Relaxed surfaces of RhPt2 (I4/mmm)

Miller indices refer to the conventional cell with roughly a = 2.7 Å, c = 11.8 Å. A slab's termination, or an adsorbate's site, needn't be the most stable one. Unless it was free, the lattice is the bulk crystal's, which may come from another functional.

A (103) slab (10 Pt and 5 Rh atoms, net moment 10.1 μB), relaxed in r2SCAN+rVV10:
15
Lattice="2.7416 0 0 -1.3708 7.1806 0 0 0 23.3776" pbc="T T F"
Pt 0 1.67 7.191
Rh 1.371 4.032 7.225
Pt 0 6.426 7.195
Rh 1.371 2.466 9.408
Pt 0 4.83 9.425
Pt 0 0.103 9.495
Pt 0 3.255 11.644
Rh 1.371 0.9 11.689
Pt 1.371 5.726 11.733
Pt 0 1.698 13.882
Pt 1.371 4.151 13.953
Rh 0 6.515 13.97
Pt 0 0.131 16.187
Pt 1.371 2.555 16.182
Rh 0 4.949 16.152

A (001) slab (6 Pt and 3 Rh atoms, net moment 5.6 μB), relaxed in r2SCAN+rVV10:
9
Lattice="2.7416 0 0 0 2.7416 0 0 0 29.9536" pbc="T T F"
Pt 0 0 7.223
Rh 1.371 1.371 9.094
Pt 0 0 11.012
Pt 1.371 1.371 13.059
Rh 0 0 14.977
Pt 1.371 1.371 16.895
Pt 0 0 18.942
Rh 1.371 1.371 20.86
Pt 0 0 22.73

A (102) slab (36 Pt and 18 Rh atoms, net moment 33.3 μB), relaxed in r2SCAN+rVV10:
54
Lattice="2.7416 0 0 0 25.9743 0 0 0 25.5236" pbc="T T F"
Rh 0 25.797 7.273
Pt 1.371 23.55 7.625
Pt 1.371 10.542 7.743
Pt 0 8.204 8.035
Pt 0 21.213 8.025
Rh 1.371 18.884 8.447
Rh 1.371 5.932 8.457
Pt 0 3.634 8.799
Pt 0 16.573 8.8
Pt 1.371 1.246 9.072
Pt 1.371 14.212 9.189
Rh 0 11.935 9.58
Rh 0 24.843 9.664
Pt 1.371 9.543 10.178
Pt 1.371 22.502 10.16
Pt 0 7.073 10.514
Pt 0 20.065 10.482
Rh 1.371 4.728 10.878
Rh 1.371 17.731 10.852
Pt 0 2.39 11.286
Pt 0 15.41 11.331
Pt 1.371 0.006 11.7
Pt 1.371 12.988 11.699
Rh 0 10.712 12.181
Rh 0 23.676 12.173
Pt 1.371 8.383 12.583
Pt 1.371 21.352 12.604
Pt 0 5.889 12.941
Pt 0 18.895 12.919
Rh 1.371 3.56 13.343
Rh 1.371 16.57 13.351
Pt 0 1.284 13.824
Pt 0 14.266 13.824
Pt 1.371 11.882 14.238
Pt 1.371 24.837 14.193
Rh 0 9.544 14.646
Rh 0 22.515 14.672
Pt 1.371 7.199 15.009
Pt 1.371 20.181 15.042
Pt 0 4.729 15.346
Pt 0 17.744 15.364
Rh 1.371 2.337 15.943
Rh 1.371 15.403 15.859
Pt 0 0.06 16.335
Pt 0 13.026 16.451
Pt 1.371 10.638 16.724
Pt 1.371 23.673 16.723
Rh 0 8.34 17.067
Rh 0 21.362 17.077
Pt 1.371 6.068 17.489
Pt 1.371 19.034 17.499
Pt 0 3.73 17.78
Pt 0 16.696 17.898
Rh 1.371 14.449 18.251

A (101) slab (8 Pt and 4 Rh atoms, net moment 7 μB), relaxed in r2SCAN+rVV10 with the first 4 atoms held:
12
Lattice="2.7416 0 0 -1.3708 6.0439 0 0 0 24.121" pbc="T T F"
Pt 0 3.241 10.74
Pt 1.371 0.938 11.611
Rh 1.371 4.8 12.51
Pt 0 2.619 13.41
Rh 1.371 5.974 7.297
Pt 0 3.857 8.063
Pt 1.371 1.616 8.841
Rh 1.371 5.447 9.854
Pt 1.371 0.295 14.232
Rh 1.371 4.115 15.264
Pt 0 2.002 16.09
Pt 0 5.826 16.814

A (103) slab (8 Pt and 4 Rh atoms), relaxed in RPBE:
12
Lattice="2.7896 0 0 -1.3948 7.2553 0 0 0 21.2224" pbc="T T F"
Pt 0 1.68 7.209
Rh 1.395 4.055 7.238
Pt 0 6.474 7.188
Pt 0 0.05 9.52
Rh 1.395 2.435 9.483
Pt 0 4.83 9.465
Rh 1.395 0.814 11.739
Pt 0 3.198 11.703
Pt 1.395 5.674 11.757
Pt 0 1.569 14.014
Pt 1.395 4.03 14.034
Rh 0 6.449 13.984

A (103) slab with O added as an adsorbate (1 O, 24 Pt and 12 Rh atoms), relaxed in RPBE with the first 18 atoms held:
37
Lattice="8.3688 0 0 -4.1844 7.2553 0 0 0 21.2224" pbc="T T F"
Pt -2.79 6.474 5.938
Pt 0 6.474 5.938
Pt 2.79 6.474 5.938
Pt 0 1.68 5.959
Pt 2.79 1.68 5.959
Pt 5.579 1.68 5.959
Rh -1.395 4.055 5.988
Rh 1.395 4.055 5.988
Rh 4.184 4.055 5.988
Rh -1.395 2.435 8.233
Rh 1.395 2.435 8.233
Rh 4.184 2.435 8.233
Pt 0 4.83 8.215
Pt 2.79 4.83 8.215
Pt 5.579 4.83 8.215
Pt 0 0.05 8.27
Pt 2.79 0.05 8.27
Pt 5.579 0.05 8.27
Rh 1.392 0.825 10.485
Rh 4.184 0.83 10.487
Rh 6.976 0.825 10.484
Pt 0 3.195 10.491
Pt 2.786 3.217 10.45
Pt 5.583 3.217 10.45
Pt -1.408 5.705 10.531
Pt 1.408 5.705 10.531
Pt 4.184 5.697 10.507
Pt 2.805 1.616 12.748
Pt 5.563 1.616 12.748
Rh 0 6.493 12.748
Pt -0.001 1.698 12.835
Pt 4.184 4.028 12.766
Pt -1.401 4.084 12.796
Pt 1.401 4.084 12.796
Rh -2.758 6.459 12.822
Rh 2.757 6.459 12.822
O 4.184 7.229 13.976

A (103) slab with O added as an adsorbate (1 O, 24 Pt and 12 Rh atoms), relaxed in RPBE with the first 18 atoms held:
37
Lattice="8.3688 0 0 -4.1844 7.2553 0 0 0 21.2224" pbc="T T F"
Pt -2.79 6.474 5.938
Pt 0 6.474 5.938
Pt 2.79 6.474 5.938
Pt 0 1.68 5.959
Pt 2.79 1.68 5.959
Pt 5.579 1.68 5.959
Rh -1.395 4.055 5.988
Rh 1.395 4.055 5.988
Rh 4.184 4.055 5.988
Rh -1.395 2.435 8.233
Rh 1.395 2.435 8.233
Rh 4.184 2.435 8.233
Pt 0 4.83 8.215
Pt 2.79 4.83 8.215
Pt 5.579 4.83 8.215
Pt 0 0.05 8.27
Pt 2.79 0.05 8.27
Pt 5.579 0.05 8.27
Pt 5.579 3.202 10.432
Rh 1.395 0.81 10.485
Rh 4.187 0.813 10.498
Rh 6.971 0.813 10.498
Pt 0.012 3.196 10.473
Pt 2.778 3.196 10.473
Pt -1.388 5.684 10.525
Pt 1.395 5.677 10.505
Pt 4.178 5.684 10.525
Pt 5.579 1.594 12.747
Pt 0.004 1.555 12.774
Pt 2.786 1.555 12.774
Pt -1.416 4.004 12.77
Pt 4.206 4.004 12.77
Rh -2.79 6.44 12.76
Rh -0.031 6.446 12.833
Rh 2.821 6.446 12.833
Pt 1.395 3.964 12.901
O 1.395 5.75 14.003

A (103) slab with OH added as an adsorbate (1 H, 1 O, 24 Pt and 12 Rh atoms), relaxed in RPBE with the first 18 atoms held:
38
Lattice="8.3688 0 0 -4.1844 7.2553 0 0 0 21.2224" pbc="T T F"
Pt -2.79 6.474 5.938
Pt 0 6.474 5.938
Pt 2.79 6.474 5.938
Pt 0 1.68 5.959
Pt 2.79 1.68 5.959
Pt 5.579 1.68 5.959
Rh -1.395 4.055 5.988
Rh 1.395 4.055 5.988
Rh 4.184 4.055 5.988
Rh -1.395 2.435 8.233
Rh 1.395 2.435 8.233
Rh 4.184 2.435 8.233
Pt 0 4.83 8.215
Pt 2.79 4.83 8.215
Pt 5.579 4.83 8.215
Pt 0 0.05 8.27
Pt 2.79 0.05 8.27
Pt 5.579 0.05 8.27
Pt 0.007 3.199 10.442
Pt 2.79 3.226 10.426
Pt 5.572 3.199 10.442
Rh 1.398 0.82 10.493
Rh 4.181 0.82 10.493
Rh 6.974 0.819 10.488
Pt -1.395 5.684 10.507
Pt 1.375 5.707 10.558
Pt 4.204 5.707 10.558
Pt 2.79 1.65 12.701
Pt -1.395 3.953 12.726
Pt 0.002 1.553 12.762
Pt 5.577 1.553 12.762
Pt 1.397 4.025 12.778
Pt 4.182 4.025 12.778
Rh -2.776 6.408 12.835
Rh -0.014 6.408 12.835
Rh 2.79 6.457 12.755
O -1.395 6.449 14.429
H 2.79 0.092 14.819

A (103) slab with OH added as an adsorbate (1 H, 1 O, 24 Pt and 12 Rh atoms), relaxed in RPBE with the first 18 atoms held:
38
Lattice="8.3688 0 0 -4.1844 7.2553 0 0 0 21.2224" pbc="T T F"
Pt -2.79 6.474 5.938
Pt 0 6.474 5.938
Pt 2.79 6.474 5.938
Pt 0 1.68 5.959
Pt 2.79 1.68 5.959
Pt 5.579 1.68 5.959
Rh -1.395 4.055 5.988
Rh 1.395 4.055 5.988
Rh 4.184 4.055 5.988
Rh -1.395 2.435 8.233
Rh 1.395 2.435 8.233
Rh 4.184 2.435 8.233
Pt 0 4.83 8.215
Pt 2.79 4.83 8.215
Pt 5.579 4.83 8.215
Pt 0 0.05 8.27
Pt 2.79 0.05 8.27
Pt 5.579 0.05 8.27
Pt 0 3.2 10.445
Pt 2.789 3.202 10.442
Pt 5.58 3.202 10.442
Rh 1.396 0.814 10.481
Rh 4.184 0.819 10.503
Rh 6.973 0.814 10.481
Pt -1.378 5.694 10.548
Pt 1.378 5.694 10.548
Pt 4.184 5.673 10.494
Pt 2.791 1.573 12.742
Pt 5.577 1.573 12.742
Rh -2.818 6.453 12.722
Rh 2.818 6.453 12.722
Pt 0 1.561 12.753
Pt -1.4 4.001 12.759
Pt 1.4 4.001 12.759
Pt 4.184 4.023 12.767
Rh 0 6.408 12.912
O 0 6.416 14.856
H 4.184 0.091 15.154
